Relaxed structures: amorphous B64Si36 oxynitride with 16% N

A learned potential made each cell by melting and quenching, and DFT then relaxed it at 0 K.

A cell of the glass, with its volume free (B26N10O52Si14), relaxed in r2SCAN+rVV10:
102
Lattice="10.7213 0 0 0 10.7213 0 0 0 10.7213" pbc="T T T"
B 5.939 3.903 0.058
B 0.524 2.192 0.249
Si 10.453 9.502 0.233
O 6.702 5.016 0.315
B 5.54 9.855 0.353
O 6.155 0.331 0.46
B 8.618 7.601 0.873
O 5.881 2.897 0.958
O 2.259 6.161 1.101
O 9.335 8.744 1.146
O 3.23 9.103 1.072
O 0.861 10.232 1.106
O 5.508 8.989 1.449
Si 6.368 1.484 1.55
N 0.993 2.331 1.592
O 3.045 0.987 1.661
B 4.285 8.456 1.746
O 7.662 7.245 1.76
Si 2.352 10.248 1.759
O 7.949 1.573 1.972
B 2.392 2.139 2.017
B 2.503 6.834 2.305
N 3.92 7.368 2.597
B 0.257 2.044 2.784
O 5.557 1.19 2.928
O 2.975 3.063 2.853
O 1.404 7.514 2.858
B 8.413 2.094 3.165
N 9.742 2.636 3.232
Si 7.78 6.861 3.303
O 2.242 9.736 3.291
O 7.138 5.375 3.397
O 2.881 5.637 3.467
B 1.34 8.727 3.471
B 4.107 6.397 3.601
O 1.013 1.315 3.702
O 9.323 6.897 3.835
Si 2.378 4.133 3.92
O 0.777 4.155 3.93
B 10.196 3.706 4.06
O 5.423 3.479 4.237
O 6.957 7.923 4.222
O 0.249 9.03 4.233
Si 5.973 1.955 4.293
O 7.607 2.106 4.279
Si 6.124 4.888 4.582
O 4.956 6.036 4.587
Si 10.017 7.924 4.913
B 0.971 0.889 5.013
O 9.439 4.256 5.014
B 7.41 8.711 5.251
O 2.955 3.966 5.412
O 2.175 0.554 5.575
O 5.431 1.163 5.573
O 8.747 8.727 5.578
O 10.487 0.867 5.653
B 8.577 4.877 5.784
N 7.118 4.798 5.929
O 6.498 9.432 5.944
N 0.173 7.064 6.122
O 2.438 8.074 6.405
B 1.564 6.99 6.57
Si 5.585 10.601 6.569
B 2.787 0.157 6.731
N 3.968 9.978 6.75
B 9.93 1.148 6.866
N 8.85 5.725 6.923
O 8.611 0.818 7.029
Si 3.006 4.401 6.975
B 3.597 8.592 7.014
B 9.79 6.757 7.068
B 7.443 5.381 7.222
N 2.039 5.79 7.313
O 4.578 4.526 7.428
O 10.66 1.784 7.848
O 2.256 3.193 7.757
O 6.406 0.478 7.866
O 2.324 0.591 7.948
O 4.323 7.826 7.906
B 7.701 0.882 8.069
O 9.587 7.699 8.056
Si 1.487 1.925 8.365
N 6.762 5.255 8.437
B 5.465 4.528 8.478
B 1.621 5.654 8.698
O 0.335 5.862 9.116
O 8.097 1.409 9.279
Si 4.874 7.946 9.427
Si 10.128 7.134 9.461
O 5.176 3.834 9.626
O 2.551 5.313 9.641
O 6.379 7.444 9.702
Si 7.227 6.084 9.919
O 4.981 9.502 9.872
B 9.255 1.154 9.967
O 1.461 2.067 9.969
O 9.716 10.57 9.996
O 0.368 8.285 10.092
N 8.777 6.745 10.42
O 3.971 7.023 10.404
B 2.925 6.174 10.649
O 9.904 2.132 10.662

A cell of the glass, with its volume free (B26N10O54Si15), relaxed in r2SCAN+rVV10:
105
Lattice="11.1584 0 0 0 11.1584 0 0 0 11.1584" pbc="T T T"
Si 3.444 0.729 0.033
O 9.022 9.072 0.112
B 8.042 0.911 0.199
O 1.864 1.139 0.294
B 0.746 1.813 0.343
O 3.648 5.037 0.3
O 5.753 6.584 0.332
O 3.355 7.724 0.315
O 11.143 7.109 0.427
O 8.742 2.024 0.566
N 3.912 2.586 0.557
O 8.013 10.998 1.034
O 6.222 4.04 1.14
B 8.584 9.774 1.221
O 4.265 0.036 1.305
O 8.071 5.933 1.342
O 1.276 8.954 1.27
O 9.719 4.221 1.397
Si 6.486 5.619 1.39
B 0.29 8.026 1.408
O 0.064 2.022 1.521
Si 9.747 2.641 1.661
Si 5.14 2.924 1.66
O 6.017 1.557 1.859
B 5.377 0.333 2.001
B 8.931 5.134 2.031
O 10.711 7.937 2.548
O 8.753 9.315 2.491
O 5.89 5.892 2.878
B 9.503 8.293 3.047
O 5.844 10.61 2.953
O 9.225 2.282 3.186
N 4.58 3.501 3.233
O 3.323 6.135 3.307
O 8.98 5.151 3.406
Si 4.636 5.171 3.604
B 9.602 6.154 4.108
B 3.167 7.207 4.16
N 9.019 7.502 4.15
O 5.15 1.433 4.409
B 4.453 2.588 4.353
B 9.323 2.596 4.438
Si 5.88 0.011 4.481
O 10.798 5.813 4.636
N 1.825 7.59 4.581
N 4.294 7.914 4.776
B 7.861 7.851 4.933
B 1.644 8.993 4.874
O 7.402 0.263 5.027
O 0.384 9.529 4.99
O 2.746 9.807 4.968
B 4.036 9.306 5.065
N 4.745 5.319 5.326
O 6.942 6.925 5.342
O 7.669 9.137 5.33
B 8.24 10.376 5.308
Si 0.978 6.338 5.365
O 5.055 10.144 5.404
N 3.629 2.862 5.531
O 1.963 5.051 5.551
O 9.541 10.617 5.622
N 9.428 2.861 5.687
Si 5.355 6.891 5.691
Si 3.419 4.494 6.036
B 10.714 9.978 5.955
B 3.752 1.899 6.533
O 0.528 6.792 6.865
Si 10.091 3.202 7.118
O 5.113 7.173 7.27
O 11.065 9.859 7.268
N 3.916 1.036 7.441
O 0.263 2.336 7.604
O 3.487 4.5 7.646
O 10.181 4.738 7.565
O 6.674 3.021 8.047
Si 0.14 5.817 8.097
O 6.167 5.41 8.439
B 5.179 6.361 8.358
B 10.416 10.09 8.432
O 5.872 11.097 8.432
O 9.271 2.375 8.509
B 4.656 0.639 8.561
B 2.594 4.364 8.686
O 1.382 4.966 8.651
B 6.723 4.253 8.763
Si 10.826 1.682 8.971
O 9.518 9.222 8.951
O 10.639 0.113 9.126
Si 7.716 2.475 9.219
O 4.268 6.548 9.345
O 10.733 6.658 9.333
B 6.834 10.976 9.364
O 2.929 3.579 9.73
O 7.349 9.749 9.694
O 4.304 0.94 9.83
O 7.582 3.997 9.855
O 1.277 8.246 9.93
N 7.458 0.996 10.026
B 8.622 9.353 9.986
O 0.135 2.323 10.339
B 0.295 7.348 10.272
O 2.887 10.277 10.672
B 3.492 3.714 10.976
Si 4.217 6.477 10.961
Si 2.276 8.895 11.101

A cell of the glass, with its volume free (B26N10O52Si14), relaxed in r2SCAN+rVV10:
102
Lattice="10.8824 0 0 0 10.8824 0 0 0 10.8824" pbc="T T T"
B 8.758 10.823 0.067
O 1.134 6.384 0.223
B 7.887 6.429 0.346
O 7.691 10.001 0.308
Si 6.683 4.072 0.364
O 5.145 4.525 0.371
O 1.643 8.68 0.43
B 4.084 5.352 0.476
O 0.784 0.301 0.707
Si 10.741 1.623 0.712
O 8.981 7.167 0.661
Si 2.067 10.217 0.708
B 0.951 7.587 0.846
N 9.112 1.033 0.966
O 7.611 5.264 1.006
O 6.952 2.749 1.22
B 7.06 9.898 1.518
O 0.551 2.767 1.66
O 3.68 5.879 1.684
B 9.555 7.504 1.846
O 0.021 7.702 1.88
Si 7.811 1.595 1.968
O 6.792 8.63 1.968
O 2.946 10.398 2.04
N 6.782 0.216 2.268
B 3.551 5.206 2.859
B 5.543 0.342 3.015
O 8.766 7.705 2.97
B 3.545 9.58 2.987
O 4.365 4.164 3.127
B 7.429 8.125 3.077
O 5.139 1.629 3.232
Si 1.063 2.57 3.194
O 8.422 2.216 3.332
N 2.968 8.35 3.36
O 0.399 1.125 3.468
O 2.641 2.344 3.478
N 4.811 10.049 3.514
B 2.662 7.161 3.648
N 2.511 5.757 3.767
Si 4.153 2.727 3.852
N 0.643 3.884 4.174
B 1.38 5.128 4.425
N 6.827 8.099 4.376
O 9.935 10.054 4.496
Si 10.761 0.5 4.831
Si 5.606 9.264 4.814
Si 8.58 2.469 4.935
B 10.496 4.534 5.018
N 9.1 4.135 5.176
O 6.694 4.58 5.305
B 7.992 5.056 5.342
B 7.896 7.66 5.296
B 9.916 8.963 5.325
O 4.568 2.937 5.418
N 0.476 5.697 5.42
O 9.774 1.56 5.524
O 8.253 6.375 5.508
O 6.414 10.528 5.492
O 0.228 8.387 5.595
O 1.154 0.271 5.802
N 7.153 2.011 5.775
O 4.508 8.604 5.803
O 8.718 8.596 5.852
Si 6.033 3.285 6.054
B 6.767 0.686 6.294
Si 0.881 7.094 6.314
O 2.49 7.337 6.264
B 3.672 7.905 6.662
Si 1.253 10.799 7.355
O 5.902 3.559 7.644
O 6.622 0.516 7.656
O 2.594 9.931 7.747
O 0.396 7.032 7.853
O 4.177 7.705 7.922
O 6.54 7.939 7.863
O 10.755 10.147 7.909
O 7.296 5.423 7.996
O 10.57 3.548 8.187
B 5.315 8.439 8.17
B 5.493 0.092 8.284
O 9.725 1.341 8.294
O 1.743 1.157 8.354
O 8.995 7.499 8.389
O 4.457 0.974 8.472
B 6.745 4.255 8.465
B 10.107 6.737 8.492
Si 7.509 6.907 8.617
B 9.946 0.048 8.703
O 5.22 9.695 8.705
Si 3.05 0.247 8.835
B 10.358 2.397 8.876
B 0.095 4.621 8.949
O 10.017 5.576 9.204
O 1.373 4.766 9.366
O 7.065 3.775 9.702
O 9.49 10.433 9.861
O 10.745 2.388 10.182
O 7.092 6.816 10.178
O 3.298 5.609 10.282
B 1.925 5.654 10.256
O 3.02 10.693 10.367

A cell of the glass, with its volume free (B24N10O51Si15), relaxed in r2SCAN+rVV10:
100
Lattice="10.8505 0 0 0 10.8505 0 0 0 10.8505" pbc="T T T"
O 5.632 4.193 0.04
O 2.045 3.284 0.102
O 6.736 7.159 0.283
O 7.301 1.172 0.74
O 9.663 1.383 1.118
B 2.488 3.986 1.187
O 5.204 0.301 1.312
B 8.367 1.835 1.263
B 5.157 4.526 1.281
B 6.566 0.2 1.368
Si 0.333 5.589 1.438
N 3.781 4.412 1.643
O 0.356 7.156 1.782
O 2.703 10.397 1.819
O 8.145 2.992 1.94
O 9.767 5.045 2.033
O 0.417 9.672 2.006
B 1.384 10.648 1.992
O 0.928 1.077 2.116
N 1.644 4.749 2.13
O 7.206 10.075 2.066
B 10.41 1.122 2.229
O 8.884 8.442 2.218
O 6.003 4.974 2.262
B 2.948 5.306 2.469
Si 10.455 8.378 2.521
Si 4.125 10.78 2.461
B 7.653 8.891 2.585
Si 8.965 3.992 2.943
O 3.282 6.417 3.14
O 4.637 9.481 3.246
O 9.788 0.9 3.45
O 3.988 1.139 3.535
O 6.907 8.191 3.51
O 5.76 2.729 3.664
Si 6.216 4.307 3.716
O 10.004 3.182 3.886
O 7.811 4.529 3.961
O 10.553 8.22 4.138
B 4.668 2.104 4.219
Si 5.581 8.73 4.287
B 9.715 1.914 4.364
O 2.254 8.508 4.475
Si 3.125 7.137 4.583
O 5.263 4.929 4.872
O 4.66 7.564 4.987
Si 0.801 8.779 5.181
O 0.639 10.373 5.335
O 4.256 2.462 5.479
O 6.016 9.716 5.507
O 9.293 1.684 5.627
N 2.258 6.128 5.671
O 1.814 1.483 5.872
B 5.447 5.384 6.149
B 0.868 6.44 6.107
B 1.362 0.252 6.22
O 10.775 5.466 6.179
Si 3.035 2.357 6.525
O 6.696 5.773 6.487
N 0.695 7.839 6.603
B 6.304 9.165 6.733
O 7.38 8.315 6.836
O 2.345 3.756 6.895
B 9.623 5.235 6.917
Si 9.069 2.345 7.085
O 9.213 3.948 7.069
Si 2.814 5.277 7.059
O 4.439 5.391 7.086
O 1.661 10.534 7.439
O 8.948 6.28 7.508
Si 7.419 6.82 7.473
O 7.585 1.885 7.575
O 5.482 9.43 7.78
O 10.161 1.587 8.045
N 3.47 1.685 8.002
Si 1.593 7.736 8.063
O 3.029 8.459 8.186
N 1.955 6.026 8.355
Si 2.385 0.508 8.659
B 6.831 2.212 8.676
B 4.496 1.04 8.793
O 6.541 6.889 8.824
Si 4.317 9.173 8.876
O 5.764 1.42 8.997
B 0.191 1.932 9.019
O 0.179 3.232 9.438
O 7.25 3.278 9.417
N 3.79 10.7 9.4
O 1.127 1.05 9.52
N 0.632 7.602 9.497
B 1.11 6.164 9.551
B 10.18 7.556 9.946
B 6.057 7.443 9.998
O 4.932 8.216 10.031
B 0.983 3.873 10.313
B 6.904 4.209 10.367
N 9.064 7.239 10.457
N 0.678 5.282 10.584
O 7.887 5.116 10.661
B 7.931 6.489 10.788

A cell of the glass, with its volume free (B26N10O52Si14), relaxed in r2SCAN+rVV10:
102
Lattice="11.0316 0 0 0 11.0316 0 0 0 11.0316" pbc="T T T"
B 8.551 0.335 0.101
Si 5.961 0.389 0.056
O 7.044 5.762 0.067
O 9.49 6.547 0.137
O 1.974 6.941 0.199
O 9.488 10.368 0.237
O 5.217 4.07 0.485
O 7.397 0.307 0.827
O 4.824 10.758 0.971
Si 8.27 6.063 1.094
O 10.739 3.821 1.223
O 5.08 7.238 1.232
O 2.765 9.197 1.421
Si 2.059 7.729 1.622
B 0.876 3.411 1.667
B 4.862 3.863 1.779
O 8.587 4.632 1.779
Si 3.733 10.333 2.079
B 9.702 3.99 2.157
O 4.601 2.614 2.263
N 1.947 3.11 2.275
O 7.956 7.124 2.255
O 0.631 7.949 2.332
O 2.9 0.613 2.515
O 4.782 4.937 2.621
Si 4.512 6.515 2.559
O 2.925 6.816 2.643
Si 3.159 2.185 2.92
O 9.871 3.483 3.401
O 4.421 9.736 3.42
Si 8.143 8.024 3.596
O 6.976 9.15 3.641
O 9.603 8.656 3.698
O 5.218 7.224 3.834
Si 0.162 8.454 3.803
Si 5.483 8.801 4.186
O 0.805 9.893 4.152
O 10.844 5.417 4.326
B 10.643 4.058 4.373
O 10.471 0.911 4.647
N 3.426 2.315 4.62
B 0.574 0.061 4.704
B 4.78 2.64 5.029
O 7.367 4.9 5.043
O 7.961 7.174 4.964
O 0.699 7.469 4.987
B 0.351 1.849 5.189
B 0.657 6.112 5.188
O 5.644 1.603 5.315
O 5.275 3.866 5.321
N 1.481 0.953 5.394
B 2.879 1.202 5.393
N 0.267 3.27 5.364
B 7.179 6.185 5.421
B 6.535 4.113 5.825
O 5.351 8.899 5.794
O 3.737 0.39 6.11
B 5.095 0.595 6.061
N 1.353 5.402 6.237
B 1.101 3.978 6.327
O 6.193 6.44 6.386
B 4.9 6.452 6.573
N 3.653 6.368 6.805
B 5.802 9.512 6.95
N 6.004 10.911 6.9
O 6.977 3.878 7.08
B 2.379 5.98 7.208
O 1.564 3.264 7.423
B 6.827 0.822 7.617
O 8.185 0.7 7.665
O 6.222 1.942 8.129
O 5.953 8.764 8.098
O 10.257 2.316 8.211
B 6.6 3.249 8.229
N 1.974 6.069 8.615
Si 9.375 1.067 8.681
Si 0.615 3.025 8.73
O 10.662 6.704 8.767
O 10.303 10.767 8.782
B 0.574 5.728 8.878
O 8.08 5.92 9.004
O 0.147 4.494 9.244
O 2.785 8.612 9.424
B 6.006 9.215 9.393
N 6.552 3.944 9.506
O 9.086 8.503 9.487
Si 9.282 6.886 9.581
O 6.103 10.558 9.692
B 7.201 5.218 9.823
Si 2.777 7.001 9.791
B 1.82 0.972 9.921
N 1.354 2.163 9.943
B 1.881 9.504 9.859
O 2.337 10.821 9.918
Si 10.137 9.658 9.953
O 4.34 6.657 10.055
O 8.726 1.312 10.17
O 0.616 9.162 10.249
O 5.998 8.342 10.444
B 5.802 3.26 10.587
O 5.647 1.91 10.679
B 5.169 7.361 10.908

A cell of the glass, with its volume free (B26N10O52Si14), relaxed in r2SCAN+rVV10:
102
Lattice="11.0308 0 0 0 11.0308 0 0 0 11.0308" pbc="T T T"
Si 3.396 9.091 0.049
N 3.273 10.823 0.044
O 1.978 1.774 0.579
B 2.223 0.417 0.779
O 6.075 3.173 0.767
O 3.514 3.979 0.763
N 10.116 9.719 1.006
O 10.328 5.801 1.196
Si 2.357 3.073 1.448
O 3.414 8.345 1.503
B 9.035 10.466 1.61
O 1.109 4.051 1.679
N 1.471 10.68 1.731
O 9.275 0.776 1.838
O 1.701 6.661 1.784
B 0.178 10.063 1.87
O 7.885 9.872 2.07
Si 6.521 2.714 2.209
Si 0.585 5.506 2.157
O 8.151 2.816 2.293
B 2.752 7.419 2.258
O 6.181 1.153 2.621
B 8.648 1.605 2.721
O 2.96 2.533 2.861
B 1.528 10.416 3.163
O 5.732 3.567 3.334
N 0.201 9.83 3.331
O 6.807 7.875 3.442
Si 7.686 9.223 3.541
O 3.105 7.26 3.565
N 0.181 5.315 3.836
O 8.333 1.178 4.002
B 10.474 8.83 4.021
O 2.508 10.721 4.033
Si 6.746 0.755 4.127
B 2.648 2.954 4.118
O 9.116 8.914 4.198
N 5.18 6.213 4.378
B 3.811 6.539 4.45
B 6.392 7.054 4.412
O 0.069 7.669 4.384
O 6.739 10.212 4.441
O 1.364 3.209 4.46
B 0.34 4.08 4.612
B 10.752 6.39 4.712
Si 5.273 3.093 4.821
O 3.663 3.167 5.019
O 5.844 1.615 5.164
B 5.975 5.504 5.368
B 2.454 10.646 5.406
O 3.144 6.043 5.584
N 7.007 6.488 5.626
O 10.519 3.813 5.663
O 5.976 4.214 5.767
O 10.135 6.111 5.902
O 2.559 9.401 5.998
O 2.342 0.78 6.08
O 10.118 0.439 6.411
B 9.913 4.821 6.373
B 9.282 1.397 6.629
B 2.519 6.351 6.704
B 1.588 8.759 6.715
N 8.409 2.279 6.975
B 7.197 6.711 7.042
O 0.413 9.31 7.022
O 1.868 7.442 7.133
Si 2.091 1.236 7.628
N 9.124 4.615 7.598
O 8.139 7.536 7.556
O 2.266 2.885 7.685
B 8.167 3.456 7.657
B 3.114 3.92 7.657
O 4.433 3.989 7.727
O 2.419 5.259 7.669
Si 10.608 10.497 7.839
O 6.251 6.081 7.874
O 8.974 10.005 7.876
O 0.674 0.765 8.164
O 0.183 5.332 8.323
O 7.007 3.616 8.417
Si 5.79 4.647 8.447
O 3.302 0.571 8.461
Si 8.087 8.839 8.526
B 9.863 5.167 8.699
B 1.409 5.612 8.71
O 6.503 9.082 8.678
O 10.859 9.961 9.437
B 5.614 9.592 9.55
O 5.539 10.957 9.665
Si 4.121 0.677 9.846
O 1.909 6.168 9.816
O 5.221 4.791 9.962
O 9.536 5.436 10.004
O 8.643 8.589 10.044
O 4.375 2.241 10.096
O 4.758 8.766 10.246
B 1.321 7.376 10.275
O 2.12 8.469 10.306
N 10.96 7.433 10.518
Si 10.168 8.978 10.49
Si 4.798 3.563 10.908
B 10.246 6.205 10.912
